Relaxed point defects in HgS (F-43m)

Each is one defect in a periodic cell, named by the atoms that it adds and removes. Nearby atoms may have rearranged, and its site needn't be the most stable one. Unless it was free, the lattice is the bulk crystal's, which may come from another functional.

One Hg vacancy (Hg26S27), relaxed in r2SCAN+rVV10:
53
Lattice="8.8424 0 -8.8424 0 -8.8424 -8.8424 -17.6848 17.6848 17.6848" pbc="T T T"
S 4.421 -4.421 -13.119
Hg 2.914 -2.914 -11.727
Hg 2.974 -5.868 -9.667
Hg 5.867 -2.975 -9.667
Hg -0.122 -2.938 -8.587
Hg 2.938 0.121 -8.587
S 1.418 -1.419 -7.302
S -1.419 1.419 -7.302
Hg 3.061 -3.062 -6.225
Hg -0.001 0 -5.607
S -1.557 -1.557 -4.406
S 1.556 1.557 -4.406
Hg -2.943 0.253 -3.12
Hg -0.254 2.942 -3.12
S -4.487 -1.251 -1.502
S -1.345 1.344 -1.549
S -4.422 4.421 -1.491
S 1.25 4.487 -1.502
S -7.283 1.56 -1.392
S -1.561 7.282 -1.392
Hg -2.823 2.823 -0.227
Hg -6.02 6.02 -0.227
Hg -8.722 2.938 0.255
Hg -2.939 8.721 0.255
S -9.583 8.103 1.411
S -8.103 9.582 1.411
S -4.277 1.54 1.526
S -1.54 4.277 1.526
S -7.303 4.566 1.526
S -4.566 7.303 1.526
Hg -5.83 3.013 2.912
Hg -3.014 5.829 2.912
Hg -8.846 6.121 2.951
Hg -11.564 8.839 2.951
Hg -6.122 8.845 2.951
Hg -8.84 11.563 2.951
S -10.376 4.503 4.185
S -4.504 10.375 4.185
S -7.425 7.425 4.62
S -10.26 10.26 4.62
Hg -11.823 5.863 5.831
Hg -5.863 11.822 5.831
Hg -11.757 11.757 5.958
Hg -8.843 8.842 6.255
S -13.199 10.093 7.34
S -10.094 13.198 7.34
S -13.264 13.264 9.883
Hg -11.905 11.904 11.46
S -16.153 13.181 13.028
S -13.182 16.152 13.028
Hg -17.432 14.743 14.565
Hg -14.743 17.431 14.565
S -16.341 16.34 16.135

One interstitial H atom (HHg27S27, charge +1), relaxed in r2SCAN+rVV10:
55
Lattice="-8.8424 0 8.8424 0 8.8424 8.8424 -8.8424 8.8424 0" pbc="T T T"
Hg -5.898 2.99 2.972
Hg -0.294 3.27 3.234
Hg -5.888 8.809 3.18
S -4.373 4.396 4.411
S -10.287 10.239 4.4
S -7.428 7.319 4.466
Hg -5.929 0.031 5.944
Hg -5.851 5.901 5.857
Hg -2.945 8.807 5.878
Hg -11.789 11.749 5.891
Hg -8.847 8.851 5.978
Hg -5.881 11.774 5.963
S -7.422 4.44 7.313
S -10.306 13.242 7.324
S -4.418 7.333 7.379
S -10.372 7.365 7.383
S -13.278 10.34 7.387
S -7.374 10.303 7.398
Hg -5.779 3.265 8.73
Hg -14.736 5.929 8.835
Hg -8.82 5.988 8.808
Hg -5.895 8.843 8.838
Hg -0.262 8.782 8.823
Hg -8.875 11.832 8.841
Hg -3.012 11.771 8.821
Hg -11.758 14.731 8.811
Hg -11.838 8.869 8.868
H -15.214 9.364 9.298
S -16 10.112 10.092
S -10.304 4.391 10.226
S -13.304 7.375 10.35
S -7.382 7.368 10.329
S -10.302 10.28 10.3
S -4.447 10.305 10.321
S -7.347 13.23 10.294
S -13.211 13.277 10.385
S -10.361 16.153 10.396
Hg -11.794 5.921 11.72
Hg -5.873 5.99 11.771
Hg -8.879 8.854 11.819
Hg -3.038 8.858 11.795
Hg -11.731 11.767 11.777
Hg -8.804 14.694 11.76
S -7.35 10.278 13.248
S -10.312 7.3 13.26
S -13.23 10.327 13.292
S -16.125 13.227 13.254
S -10.308 13.243 13.261
S -13.281 16.213 13.323
Hg -8.826 11.772 14.675
Hg -11.771 14.736 14.709
Hg -17.622 14.763 14.734
S -10.341 10.328 16.169
S -13.262 13.275 16.215
S -16.248 16.216 16.252

One interstitial H atom (HHg27S27, charge -1), loosely relaxed in r2SCAN+rVV10:
55
Lattice="-8.8424 0 8.8424 0 8.8424 8.8424 -8.8424 8.8424 0" pbc="T T T"
Hg -5.945 5.961 0.034
Hg -2.905 0.186 2.926
Hg -8.856 5.959 2.941
Hg -5.911 2.983 2.951
Hg -2.967 5.917 2.964
S -7.376 7.372 4.437
S -4.416 4.389 4.452
S -10.248 10.326 4.482
Hg -8.913 3.047 5.909
Hg -5.903 5.918 5.898
Hg -0.091 5.948 5.948
Hg -11.78 11.784 5.926
Hg -5.948 0.197 5.954
Hg -8.936 8.776 5.978
Hg -6.018 11.779 5.963
S -10.38 7.17 7.338
S -7.392 4.431 7.381
S -4.424 7.382 7.359
S -10.3 13.216 7.421
S -7.377 10.162 7.455
S -13.228 10.324 7.459
Hg -8.851 0.024 8.845
Hg -11.796 3.033 8.804
Hg -2.929 5.947 8.8
Hg -11.742 8.776 8.785
Hg -5.924 3.007 8.851
Hg -8.805 5.998 8.913
Hg -8.847 11.737 8.863
Hg -5.912 8.744 8.976
S -13.153 13.193 10.172
S -10.331 4.426 10.325
S -13.281 7.372 10.345
S -10.261 10.164 10.337
S -16.229 10.323 10.32
S -4.444 10.356 10.279
S -7.404 13.252 10.32
S -10.339 16.244 10.324
S -7.192 7.125 10.524
Hg -11.76 11.767 11.7
Hg -8.848 3.002 11.784
Hg -8.74 8.745 11.8
Hg -14.754 8.902 11.81
Hg -14.518 14.583 12.047
H -13.446 13.668 13.123
S -10.325 13.253 13.205
S -10.359 7.387 13.289
S -13.299 10.369 13.265
S -7.439 10.364 13.265
S -13.21 16.562 13.344
S -16.393 13.196 13.41
Hg -12.027 14.676 14.552
Hg -11.84 8.944 14.722
S -10.328 10.324 16.224
S -16.224 16.236 16.205
S -13.357 13.248 16.254

One interstitial H atom (HHg27S27, atomic moments summing to 0.7 μB), loosely relaxed in r2SCAN+rVV10:
55
Lattice="-8.8424 0 8.8424 0 8.8424 8.8424 -8.8424 8.8424 0" pbc="T T T"
Hg -5.928 5.948 0.03
Hg -2.879 0.169 2.897
Hg -5.914 2.998 2.952
Hg -8.851 5.947 2.951
Hg -2.975 5.918 2.967
S -7.376 7.363 4.437
S -4.419 4.391 4.451
S -10.269 10.318 4.483
Hg -8.907 3.035 5.909
Hg -5.903 5.918 5.894
Hg -0.065 5.937 5.943
Hg -11.784 11.811 5.924
Hg -5.977 0.173 5.988
Hg -8.914 8.78 5.958
Hg -6.015 11.742 5.977
S -7.378 4.416 7.377
S -10.353 7.21 7.364
S -4.419 7.361 7.365
S -13.229 10.317 7.441
S -10.298 13.22 7.422
S -7.387 10.174 7.451
Hg -8.863 0.033 8.842
Hg -11.798 3.029 8.81
Hg -2.934 5.937 8.818
Hg -11.76 8.779 8.805
Hg -5.931 2.982 8.855
Hg -8.813 5.94 8.902
Hg -5.879 8.77 8.944
Hg -8.841 11.749 8.872
S -13.202 13.207 10.25
S -10.336 4.414 10.338
S -13.281 7.363 10.343
S -10.264 10.175 10.328
S -16.228 10.306 10.326
S -4.44 10.351 10.3
S -7.399 13.255 10.32
S -10.333 16.222 10.327
S -7.245 7.19 10.471
Hg -11.74 11.733 11.705
Hg -8.852 2.981 11.781
Hg -8.772 8.77 11.837
Hg -14.748 8.889 11.814
Hg -14.592 14.683 11.967
H -13.497 13.806 13.067
S -10.352 13.254 13.222
S -10.352 7.364 13.296
S -13.294 10.359 13.269
S -7.416 10.356 13.271
S -13.223 16.493 13.333
S -16.312 13.212 13.357
Hg -11.948 14.717 14.624
Hg -11.835 8.924 14.727
S -10.333 10.321 16.221
S -13.338 13.25 16.217
S -16.226 16.218 16.219
